Relaxed surfaces of InVO4 (P2/c)

Miller indices refer to the conventional cell with roughly a = 4.8 Å, b = 5.7 Å, c = 5.0 Å, beta = 92.6°. A slab's termination, or an adsorbate's site, needn't be the most stable one. Unless it was free, the lattice is the bulk crystal's, which may come from another functional.

A (010) slab (4 In, 16 O and 4 V atoms), relaxed in r2SCAN+rVV10:
24
Lattice="4.7295 0 0 -0.1979 4.9276 0 0 0 24.3985" pbc="T T F"
O 1.22 2.77 7.229
O 3.212 4.621 7.229
In -0.049 1.232 7.989
V 2.216 3.696 8.249
O 1.293 0.053 8.913
O 3.338 2.411 8.913
O 1.213 2.555 9.911
O 3.219 4.836 9.911
V 2.315 1.232 10.497
In -0.148 3.696 10.992
O 1.191 0.497 11.571
O 3.439 1.967 11.571
O 1.093 2.961 12.828
O 3.34 4.431 12.828
In -0.049 1.232 13.406
V 2.216 3.696 13.902
O 1.312 0.091 14.487
O 3.318 2.373 14.487
O 1.194 2.516 15.485
O 3.239 4.875 15.485
V 2.315 1.232 16.15
In -0.148 3.696 16.41
O 1.319 0.307 17.17
O 3.311 2.157 17.17

A (11-1) slab (8 In, 32 O and 8 V atoms), relaxed in r2SCAN+rVV10:
48
Lattice="6.6945 0 0 -3.2014 6.5952 0 0 0 27.3254" pbc="T T F"
O 4.534 3.232 8.194
O 0.403 3.359 8.237
O 2.867 1.245 8.386
O -2.009 5.702 8.929
O 5.561 0.811 9
In 0.9 1.378 9.036
V -0.66 4.348 9.141
V 4.116 1.974 9.217
In 2.708 5.263 9.467
O 0.594 5.367 9.867
O 2.782 3.281 10.122
O -1.108 3.332 10.42
O 3.792 1.44 11.112
O 1.053 1.468 11.127
O 2.969 5.996 11.498
V 2.54 2.718 11.918
In 0.897 6.194 12
O -1.169 5.616 12.132
O 1.264 3.922 12.186
V 0.763 0.165 12.394
In -0.762 3.364 12.464
O 3.801 3.497 12.834
O 5.995 1.439 13.184
O 2.113 1.476 13.226
O -2.793 6.239 14.141
O 1.088 6.202 14.1
O -0.6 4.181 14.492
V 5.64 0.918 14.931
In 3.963 4.314 14.861
O 1.938 3.756 15.139
O 4.371 2.062 15.193
In 2.305 1.484 15.325
V 0.661 4.96 15.408
O 0.232 1.682 15.827
O -0.591 6.238 16.213
O 2.149 6.21 16.198
O 4.31 4.346 16.906
O 0.42 4.397 17.204
O 2.608 2.311 17.458
In 0.493 2.415 17.859
V -0.914 5.704 18.108
V 3.862 3.33 18.184
O 0.842 0.272 18.326
In 2.302 6.3 18.29
O 5.21 1.976 18.396
O 0.334 6.433 18.939
O 2.798 4.319 19.088
O -1.333 4.446 19.131

A (111) slab (8 In, 32 O and 8 V atoms), relaxed in r2SCAN+rVV10:
48
Lattice="6.9685 0 0 3.3441 6.524 0 0 0 26.1368" pbc="T T F"
O 4.107 4.081 7.03
O 4.487 0.512 7.806
O 6.508 2.35 8.095
O 0.74 0.074 8.284
V 6.019 0.803 8.546
V 4.038 4.463 8.548
In 2.65 0.738 8.823
O 9.284 5.094 8.796
In 7.588 3.992 8.998
O 5.818 4.989 9.026
O 3.686 2.818 9.295
O 5.644 0.931 10.248
O 8.16 2.365 10.238
O 2.942 0.402 10.887
O 4.198 5.109 11.009
O 7.73 4.787 11.226
In 4.199 2.29 11.285
V 5.839 5.341 11.54
O 5.965 3.368 11.706
In 9.38 5.983 11.71
V 7.772 2.753 11.853
O 2.563 3.015 12.36
O 7.391 1.178 12.452
O 4.649 0.868 12.945
O 5.664 5.656 13.192
O 2.921 5.346 13.685
O 7.75 3.509 13.777
V 2.54 3.771 14.284
In 0.933 0.541 14.427
O 4.348 3.156 14.43
V 4.473 1.183 14.597
O 2.583 1.737 14.91
In 6.114 4.234 14.852
O 6.115 1.415 15.128
O 7.371 6.122 15.25
O 2.152 4.159 15.899
O 4.668 5.593 15.889
O 6.627 3.706 16.842
O 4.495 1.535 17.11
In 2.725 2.532 17.138
O 1.028 1.43 17.341
In 7.663 5.786 17.313
V 6.274 2.061 17.589
V 4.293 5.721 17.591
O 9.573 6.45 17.852
O 3.805 4.174 18.042
O 5.826 6.012 18.33
O 6.206 2.443 19.107

A (110) slab (6 In, 24 O and 6 V atoms), relaxed in r2SCAN+rVV10:
36
Lattice="4.9316 0 0 0.1897 7.3287 0 0 0 24.5616" pbc="T T F"
O 1.208 1.455 6.889
O 1.804 5.584 7.021
In 1.453 3.521 7.56
V 1.286 7.184 7.617
O 4.603 6.888 7.915
O 3.305 2.841 8.193
O 1.836 0.096 9.174
O 0.406 3.874 9.3
V 3.803 2.883 9.806
In 3.839 6.51 9.815
O 2.844 4.711 10.045
O 4.416 1.276 10.05
O 2.296 2.592 10.847
O 0.655 6.003 10.941
V 1.35 4.429 11.088
In 1.204 0.865 11.229
O 4.795 3.43 11.546
O 3.115 7.097 11.863
O 2.006 4.513 12.698
O 0.137 0.852 13.015
In 3.728 3.416 13.332
V 3.771 7.181 13.474
O 4.466 5.607 13.621
O 2.636 1.689 13.715
O 0.516 3.006 14.511
O 2.277 6.899 14.516
In 1.283 5.1 14.747
V 1.128 1.398 14.756
O 4.526 0.408 15.261
O 3.096 4.185 15.387
O 1.627 1.441 16.369
O 0.519 4.722 16.647
V 3.835 4.427 16.945
In 3.479 0.76 17.002
O 3.318 6.027 17.54
O 3.723 2.827 17.672

A (010) slab (6 In, 24 O and 6 V atoms), relaxed in r2SCAN+rVV10 with the first 16 atoms held:
36
Lattice="4.7295 0 0 -0.1979 4.9276 0 0 0 30.0001" pbc="T T F"
O 1.167 0.547 11.517
O 3.463 1.917 11.517
O 1.068 3.011 12.882
O 3.364 4.381 12.882
In -0.049 1.232 13.328
V 2.216 3.696 13.984
O 1.357 0.213 14.464
O 3.273 2.251 14.464
O 1.258 2.677 15.536
O 3.174 4.715 15.536
V 2.315 1.232 16.016
In -0.148 3.696 16.672
O 1.167 0.547 17.118
O 3.463 1.917 17.118
O 1.068 3.011 18.483
O 3.364 4.381 18.483
O 1.191 2.806 7.218
O 3.242 4.585 7.218
In -0.049 1.232 7.932
V 2.216 3.696 8.246
O 1.329 0.113 8.87
O 3.302 2.35 8.87
O 1.223 2.61 9.9
O 3.21 4.781 9.9
V 2.315 1.232 10.43
In -0.148 3.696 11.033
In -0.049 1.232 18.967
V 2.216 3.696 19.57
O 1.322 0.146 20.1
O 3.309 2.318 20.1
O 1.23 2.577 21.13
O 3.203 4.814 21.13
V 2.315 1.232 21.754
In -0.148 3.696 22.068
O 1.29 0.342 22.782
O 3.34 2.122 22.782
